Relaxed structures: P4/nmm AgLaOS(102) on P4/nmm LaSF(001)

1 cell of AgLaOS(102) on 3 of LaSF(001), with [010] along [100]; the film is strained by +0.0% and −0.3% in the plane and +0.3% along its normal. The learned potential PET-MAD placed the film on the substrate, for up to three pairs of terminations. DFT then relaxed up to 6 Å on each side of the interface, with the rest of the substrate held and the rest of the film rigid, and the same atoms of each slab alone.

The interface (12 Ag, 18 F, 30 La, 12 O and 30 S atoms), relaxed in r2SCAN+rVV10:
102
Lattice="4.0386 0 0 0 12.1158 0 0 0 50.4" pbc="T T F"
S 2.022 0.001 6.556
S 2.022 4.04 6.556
S 2.022 8.078 6.556
La 0.004 2.014 7.451
La 0.004 6.053 7.451
La 0.004 10.092 7.451
F 2.022 2.016 9.067
F 0.006 4.034 9.068
F 2.022 6.054 9.067
F 0.006 8.072 9.068
F 2.022 10.093 9.067
F 0.006 12.111 9.068
La 2.022 4.037 10.673
La 2.022 8.076 10.673
La 2.022 12.114 10.673
S 0 2.019 11.496
S 0 6.058 11.496
S 0 10.097 11.496
S 2.019 0 13.602
S 2.019 4.039 13.602
S 2.019 8.077 13.602
La 0 2.019 14.424
La 0 6.058 14.424
La 0 10.097 14.424
F 0 0 16.015
F 2.019 2.019 16.015
F 0 4.039 16.015
F 2.019 6.058 16.015
F 0 8.077 16.015
F 2.019 10.097 16.015
La 2.019 0 17.606
La 2.019 4.039 17.606
La 2.019 8.077 17.606
S 0 2.019 18.429
S 0 6.058 18.429
S 0 10.097 18.429
S 2.019 0 20.534
S 2.019 4.039 20.534
S 2.019 8.077 20.534
La 4.037 1.985 21.339
La 0.012 6.086 21.323
La 4.031 10.103 21.419
F 0.012 4.021 22.892
F 2.057 6.072 22.935
F 2.002 10.075 22.94
F 4.026 0.064 22.994
F 2.013 2.023 22.984
F 0.004 8.045 22.969
La 2.039 4.053 24.367
La 2.013 8.073 24.62
La 1.981 12.104 24.688
S 4.004 10.073 25.25
S 0.075 5.989 25.374
S 4.014 2.178 25.542
O 1.935 11.91 27.002
Ag 1.798 5.582 27.381
S 1.9 8.471 27.669
La 3.926 10.874 28.043
La 1.889 1.987 28.078
S 3.756 4.456 28.59
Ag 3.867 7.146 28.693
O 3.907 0.954 28.807
Ag 1.852 8.337 30.344
O 1.855 2.316 30.373
S 1.875 11.044 30.593
La 1.846 4.628 31.035
La 3.881 1.411 31.195
S 3.886 7.122 31.514
Ag 3.878 9.775 31.8
O 3.87 3.667 31.876
Ag 1.857 11.097 33.349
O 1.856 5.048 33.353
S 1.857 1.639 33.703
La 1.857 7.313 34.04
La 3.874 4.131 34.179
S 3.875 9.795 34.517
Ag 3.876 0.334 34.859
O 3.876 6.401 34.866
Ag 1.857 1.69 36.371
O 1.856 7.757 36.375
S 1.857 4.348 36.726
La 1.857 10.022 37.062
La 3.874 6.84 37.201
S 3.875 0.389 37.54
Ag 3.876 3.043 37.882
O 3.876 9.11 37.889
Ag 1.855 4.444 39.364
O 1.856 10.472 39.399
S 1.858 7.093 39.733
La 1.856 0.642 40.007
La 3.872 9.544 40.216
S 3.879 3.102 40.544
Ag 3.875 5.717 40.89
O 3.877 11.846 40.857
O 1.856 1.095 42.359
Ag 1.856 6.909 42.4
S 1.857 9.883 42.99
La 3.874 0.177 43.114
La 1.858 3.32 43.111
S 3.877 5.798 43.582
Ag 3.875 8.44 43.57
O 3.878 2.408 43.853

The strained slab of P4/nmm AgLaOS(102) alone (12 Ag, 12 La, 12 O and 12 S atoms), relaxed in r2SCAN+rVV10:
48
Lattice="4.0386 0 0 0 12.1158 0 0 0 30.24" pbc="T T F"
O 1.861 11.79 6.854
Ag 1.861 5.754 7.176
S 1.861 8.402 7.165
La 1.861 1.894 7.613
La 3.879 10.859 7.594
S 3.881 4.319 7.774
Ag 3.88 7.272 8.308
O 3.88 0.976 8.354
Ag 1.86 8.446 9.832
O 1.86 2.329 9.873
S 1.861 11.083 10.189
La 1.86 4.639 10.512
La 3.88 1.418 10.718
S 3.88 7.096 11.011
O 3.879 3.705 11.341
Ag 3.88 9.738 11.345
Ag 1.861 11.115 12.847
O 1.86 5.066 12.851
S 1.861 1.657 13.201
La 1.861 7.331 13.538
La 3.878 4.149 13.677
S 3.879 9.814 14.016
Ag 3.88 0.352 14.358
O 3.88 6.419 14.365
Ag 1.861 1.709 15.869
O 1.86 7.776 15.874
S 1.861 4.367 16.224
La 1.861 10.041 16.561
La 3.878 6.859 16.7
S 3.879 0.407 17.038
Ag 3.88 3.062 17.38
O 3.88 9.128 17.387
Ag 1.859 4.462 18.862
O 1.86 10.491 18.897
S 1.862 7.111 19.232
La 1.86 0.66 19.506
La 3.876 9.562 19.715
S 3.883 3.121 20.042
Ag 3.879 5.736 20.388
O 3.881 11.864 20.355
O 1.86 1.113 21.858
Ag 1.86 6.928 21.899
S 1.861 9.901 22.489
La 3.878 0.196 22.612
La 1.862 3.338 22.61
S 3.881 5.817 23.081
Ag 3.879 8.458 23.069
O 3.882 2.426 23.351
